Relaxed structures: Pnma Sb2Se3(100) on P63/mmc LaSeF(10-10)

3 cells of Sb2Se3(100) on 4 of LaSeF(10-10), with [010] along [2-42-3]; the film is strained by +1.4% and −2.5% in the plane and +1.0% along its normal. The learned potential PET-MAD placed the film on the substrate, for up to three pairs of terminations. DFT then relaxed up to 6 Å on each side of the interface, with the rest of the substrate held and the rest of the film rigid, and the same atoms of each slab alone.

The interface (40 F, 40 La, 48 Sb and 112 Se atoms), relaxed in r2SCAN+rVV10:
240
Lattice="8.4107 8.193 0 -8.4107 8.193 0 0 0 57.6" pbc="T T F"
F 0 2.047 6.713
F -4.205 10.24 6.713
F 0 10.24 6.713
F 4.206 10.24 6.713
La -2.103 2.048 7.924
La 2.102 2.048 7.924
La -2.103 10.241 7.924
La 2.102 10.241 7.924
Se -4.205 4.127 9.08
Se 0 4.127 9.08
Se 4.206 4.127 9.08
Se -4.205 8.161 9.081
Se 0 8.161 9.081
Se 4.206 8.161 9.081
Se 0 12.32 9.08
Se 0 16.354 9.081
F -2.101 2.046 10.283
La -2.103 6.142 10.275
La 2.102 6.142 10.275
La 6.307 6.142 10.275
F -6.306 10.239 10.283
F -2.101 10.239 10.283
F 2.104 10.239 10.283
La 2.102 14.335 10.275
La 0.002 2.049 11.492
F -4.204 6.142 11.516
F 0.001 6.142 11.516
F 4.206 6.142 11.516
La -4.204 10.242 11.492
La 0.001 10.242 11.492
La 4.207 10.242 11.492
F 0.001 14.335 11.516
Se -2.106 4.101 12.715
Se 2.099 4.101 12.715
Se -6.312 8.185 12.714
Se -2.106 8.185 12.714
Se 2.099 8.185 12.714
Se 6.304 8.185 12.714
Se -2.106 12.294 12.715
Se 2.099 12.294 12.715
F 0 2.048 13.929
La -4.205 6.145 13.929
La 0 6.145 13.929
La 4.205 6.145 13.929
F -4.205 10.241 13.929
F 0 10.241 13.929
F 4.205 10.241 13.929
La 0 14.338 13.929
La -2.103 2.048 15.143
La 2.103 2.048 15.143
F -6.308 6.145 15.143
F -2.103 6.145 15.143
F 2.103 6.145 15.143
F 6.308 6.145 15.143
La -2.103 10.241 15.143
La 2.103 10.241 15.143
Se 0 0 16.357
Se -4.205 4.096 16.357
Se 0 4.096 16.357
Se 4.205 4.096 16.357
Se -4.205 8.193 16.357
Se 0 8.193 16.357
Se 4.205 8.193 16.357
Se 0 12.29 16.357
F -2.103 2.048 17.571
F 2.103 2.048 17.571
La -6.308 6.145 17.571
La -2.103 6.145 17.571
La 2.103 6.145 17.571
La 6.308 6.145 17.571
F -2.103 10.241 17.571
F 2.103 10.241 17.571
La 0 2.048 18.785
F -4.205 6.145 18.785
F 0 6.145 18.785
F 4.205 6.145 18.785
La -4.205 10.241 18.785
La 0 10.241 18.785
La 4.205 10.241 18.785
F 0 14.338 18.785
Se -2.098 4.093 20.008
Se 2.102 4.098 20.006
Se -6.303 8.201 19.997
Se -2.097 8.201 20.009
Se 2.102 8.194 20.012
Se 6.305 8.194 20.004
Se -2.1 12.288 20.009
Se 2.102 12.278 20
F -0.002 2.033 21.193
La -4.186 6.147 21.217
La 0.012 6.144 21.229
La 4.199 6.146 21.215
F 0 10.238 21.216
F 4.208 10.224 21.199
F -4.198 10.275 21.196
La -0.005 14.339 21.214
La -2.098 2.052 22.423
F 6.295 6.149 22.424
F -2.082 6.158 22.443
La -6.306 10.234 22.418
La -2.103 10.24 22.431
La 2.107 10.251 22.431
F 2.107 14.327 22.384
F 2.118 6.144 22.454
Se 0.024 4.04 23.636
Se -4.226 8.262 23.617
Se 4.205 12.236 23.635
Se 0.008 0.033 23.67
Se 0.029 8.24 23.707
Se 4.206 8.238 23.682
Se -4.197 12.245 23.709
Se -0.006 12.27 23.677
La -6.271 6.13 24.73
La -2.011 6.146 24.811
La 2.132 6.146 24.817
La 6.252 6.17 24.768
F -4.071 6.196 25.826
F 0.076 6.004 26.022
F -0.129 14.387 26.045
F 4.21 6.153 26.075
Se -2.759 8.309 27.521
Se 0.075 11.011 27.549
Se 2.575 13.738 27.807
Se -2.015 4.801 28.304
Sb -2.5 10.82 28.311
Se 0.881 7.567 28.39
Se 3.64 10.255 28.358
Sb -5.547 8.195 28.451
Sb 0.088 13.603 28.552
Se 2.888 2.862 29.523
Se -8.234 8.246 29.521
Se 5.55 5.622 29.624
Sb -1.435 7.073 29.583
Sb 1.376 9.811 29.655
Sb -4.091 4.16 29.796
Sb -0.01 3.039 30.51
Sb 5.515 8.41 30.509
Sb 2.71 5.77 30.566
Se -4.753 7.522 30.791
Se -1.966 10.253 30.766
Se 0.753 12.926 30.985
Se -2.5 2.74 31.624
Se 0.207 5.463 31.611
Se 3.119 8.213 31.651
Sb -7.489 7.429 31.9
Sb -4.755 10.265 31.874
Sb -1.962 12.97 31.916
Se 0.966 1.997 32.694
Se 6.627 7.494 32.707
Se 3.685 4.735 32.768
Se -4.616 4.714 33.595
Se -1.813 7.445 33.595
Se 0.991 10.176 33.595
Sb -1.93 4.797 34.408
Sb 0.874 7.528 34.408
Sb 3.678 10.259 34.408
Se -5.341 8.181 34.586
Se -2.537 10.912 34.586
Se 0.266 13.643 34.586
Se -1.956 2.041 35.506
Se 0.848 4.772 35.506
Se 3.652 7.503 35.506
Sb -5.766 5.804 35.746
Sb -2.962 8.535 35.746
Sb -0.159 11.266 35.746
Sb 1.157 1.785 36.535
Sb 3.961 4.516 36.535
Sb 6.764 7.247 36.535
Se -2.676 5.567 36.778
Se 0.127 8.299 36.778
Se 2.931 11.03 36.778
Se -7.694 7.622 37.712
Se -4.89 10.353 37.712
Se -2.087 13.084 37.712
Sb -2.695 2.797 37.885
Sb 0.109 5.528 37.885
Sb 2.912 8.259 37.885
Se -0.005 2.885 38.686
Se 2.799 5.616 38.686
Se 5.602 8.347 38.686
Se -5.615 5.623 39.65
Se -2.812 8.354 39.65
Se -0.008 11.085 39.65
Sb -5.501 8.263 40.466
Sb -2.697 10.994 40.466
Sb 0.106 13.725 40.466
Se -2.082 4.882 40.636
Se 0.721 7.613 40.636
Se 3.525 10.344 40.636
Se -8.283 8.294 41.567
Se -5.48 11.025 41.567
Se -2.676 13.756 41.567
Sb -4.459 4.523 41.795
Sb -1.655 7.254 41.795
Sb 1.148 9.985 41.795
Sb -0.168 3.082 42.6
Sb 2.635 5.813 42.6
Sb 5.439 8.544 42.6
Se -4.756 7.498 42.838
Se -1.952 10.229 42.838
Se 0.851 12.96 42.838
Se -2.538 2.713 43.768
Se 0.266 5.444 43.768
Se 3.07 8.175 43.768
Sb -7.546 7.526 43.94
Sb -4.743 10.257 43.94
Sb -1.939 12.988 43.94
Se 0.986 1.984 44.752
Se 3.79 4.715 44.752
Se 6.593 7.446 44.752
Se -4.616 4.714 45.709
Se -1.813 7.445 45.709
Se 0.991 10.176 45.709
Sb -1.929 4.758 46.547
Sb 0.874 7.489 46.547
Sb 3.678 10.22 46.547
Se -5.353 8.212 46.762
Se -2.549 10.943 46.762
Se 0.254 13.674 46.762
Se -1.973 2.034 47.635
Se 0.831 4.765 47.635
Se 3.634 7.496 47.635
Sb -5.716 5.768 47.86
Sb -2.913 8.499 47.86
Sb -0.109 11.23 47.86
Sb 1.291 1.607 48.837
Sb 4.095 4.338 48.837
Sb 6.898 7.069 48.837
Se -2.709 5.579 48.873
Se 0.095 8.31 48.873
Se 2.898 11.041 48.873
Sb -2.656 2.734 50.011
Sb 0.148 5.465 50.011
Sb 2.951 8.196 50.011
Se -7.64 7.526 50.085
Se -4.836 10.258 50.085
Se -2.033 12.989 50.085
Se -0.036 2.872 50.887
Se 2.767 5.603 50.887
Se 5.571 8.334 50.887

The strained slab of Pnma Sb2Se3(100) alone (48 Sb and 72 Se atoms), relaxed in r2SCAN+rVV10:
120
Lattice="8.4107 8.193 0 -8.4107 8.193 0 0 0 38.4" pbc="T T F"
Se -5.606 5.619 7.542
Se -2.802 8.35 7.544
Se 0.002 11.081 7.543
Se -2.011 4.817 8.324
Se 0.793 7.548 8.325
Se 3.596 10.278 8.323
Sb -5.416 8.214 8.403
Sb -2.611 10.945 8.403
Sb 0.192 13.677 8.402
Se -8.274 8.32 9.525
Se -5.47 11.05 9.526
Se -2.667 13.782 9.527
Sb -4.282 4.347 9.582
Sb -1.478 7.078 9.584
Sb 1.326 9.809 9.583
Sb -0.075 3.066 10.531
Sb 2.729 5.796 10.531
Sb 5.532 8.528 10.531
Se -4.752 7.523 10.781
Se -1.947 10.253 10.781
Se 0.855 12.985 10.78
Se -2.513 2.773 11.616
Se 0.29 5.503 11.618
Se 3.094 8.234 11.617
Sb -7.51 7.522 11.867
Sb -4.705 10.253 11.867
Sb -1.902 12.984 11.867
Se 1.003 2.029 12.695
Se 3.806 4.76 12.696
Se 6.61 7.491 12.696
Se -4.582 4.724 13.601
Se -1.778 7.455 13.601
Se 1.026 10.186 13.601
Sb -1.895 4.807 14.414
Sb 0.909 7.538 14.414
Sb 3.712 10.269 14.414
Se -5.306 8.191 14.592
Se -2.502 10.922 14.592
Se 0.301 13.653 14.592
Se -1.921 2.051 15.512
Se 0.883 4.782 15.512
Se 3.686 7.513 15.512
Sb -5.731 5.814 15.752
Sb -2.928 8.545 15.752
Sb -0.124 11.276 15.752
Sb 1.192 1.795 16.541
Sb 3.995 4.526 16.541
Sb 6.799 7.257 16.541
Se -2.641 5.577 16.783
Se 0.162 8.309 16.783
Se 2.966 11.04 16.783
Se -7.659 7.632 17.718
Se -4.856 10.363 17.718
Se -2.052 13.094 17.718
Sb -2.66 2.807 17.891
Sb 0.143 5.538 17.891
Sb 2.947 8.269 17.891
Se 0.03 2.895 18.692
Se 2.834 5.626 18.692
Se 5.637 8.357 18.692
Se -5.581 5.633 19.656
Se -2.777 8.364 19.656
Se 0.027 11.095 19.656
Sb -5.466 8.273 20.472
Sb -2.663 11.004 20.472
Sb 0.141 13.735 20.472
Se -2.048 4.892 20.642
Se 0.756 7.623 20.642
Se 3.56 10.354 20.642
Se -8.248 8.304 21.572
Se -5.445 11.035 21.572
Se -2.641 13.766 21.572
Sb -4.424 4.533 21.801
Sb -1.62 7.264 21.801
Sb 1.183 9.995 21.801
Sb -0.134 3.092 22.606
Sb 2.67 5.823 22.606
Sb 5.473 8.554 22.606
Se -4.721 7.508 22.844
Se -1.917 10.239 22.844
Se 0.886 12.97 22.844
Se -2.503 2.723 23.774
Se 0.301 5.454 23.774
Se 3.105 8.185 23.774
Sb -7.512 7.536 23.946
Sb -4.708 10.267 23.946
Sb -1.904 12.998 23.946
Se 1.021 1.994 24.757
Se 3.825 4.726 24.757
Se 6.628 7.457 24.757
Se -4.582 4.724 25.715
Se -1.778 7.455 25.715
Se 1.026 10.186 25.715
Sb -1.895 4.769 26.553
Sb 0.909 7.5 26.553
Sb 3.713 10.23 26.553
Se -5.318 8.222 26.768
Se -2.514 10.953 26.768
Se 0.289 13.684 26.768
Se -1.938 2.044 27.641
Se 0.865 4.775 27.641
Se 3.669 7.506 27.641
Sb -5.682 5.778 27.866
Sb -2.878 8.509 27.866
Sb -0.075 11.24 27.866
Sb 1.326 1.617 28.843
Sb 4.129 4.348 28.843
Sb 6.933 7.079 28.843
Se -2.674 5.589 28.879
Se 0.13 8.32 28.879
Se 2.933 11.051 28.879
Sb -2.621 2.744 30.017
Sb 0.183 5.475 30.017
Sb 2.986 8.206 30.017
Se -7.605 7.537 30.091
Se -4.802 10.268 30.091
Se -1.998 12.999 30.091
Se -0.002 2.882 30.893
Se 2.802 5.613 30.893
Se 5.606 8.344 30.893
